Relaxed crystal structures

Sr4AuN2I (R-3m), relaxed in r2SCAN:
{"group": "R-3m", "cell": {"a": 3.958, "c": 45.401}, "sites": [["Sr", "6c", 0, 0, 0.1099], ["Sr", "6c", 0, 0, 0.3846], ["Au", "3a", 0, 0, 0], ["N", "6c", 0, 0, 0.2523], ["I", "3b", 0, 0, 0.5]]}

MgBe4CN2 (R-3m), relaxed in r2SCAN:
{"group": "R-3m", "cell": {"a": 2.983, "c": 45.305}, "sites": [["Mg", "6c", 0, 0, 0.0556], ["Be", "6c", 0, 0, 0.3474], ["Be", "6c", 0, 0, 0.2362], ["Be", "6c", 0, 0, 0.4586], ["Be", "6c", 0, 0, 0.1527], ["C", "6c", 0, 0, 0.1944], ["N", "6c", 0, 0, 0.3086], ["N", "6c", 0, 0, 0.4197]]}

Be10Al2C5N2 (R-3m), no spin, relaxed in r2SCAN:
{"group": "R-3m", "cell": {"a": 3.056, "c": 53.138}, "sites": [["Al", "6c", 0, 0, 0.1131], ["Be", "6c", 0, 0, 0.3451], ["Be", "6c", 0, 0, 0.0352], ["Be", "6c", 0, 0, 0.2747], ["Be", "6c", 0, 0, 0.4155], ["Be", "6c", 0, 0, 0.1794], ["C", "3a", 0, 0, 0], ["C", "6c", 0, 0, 0.3803], ["C", "6c", 0, 0, 0.2395], ["N", "6c", 0, 0, 0.1467]]}
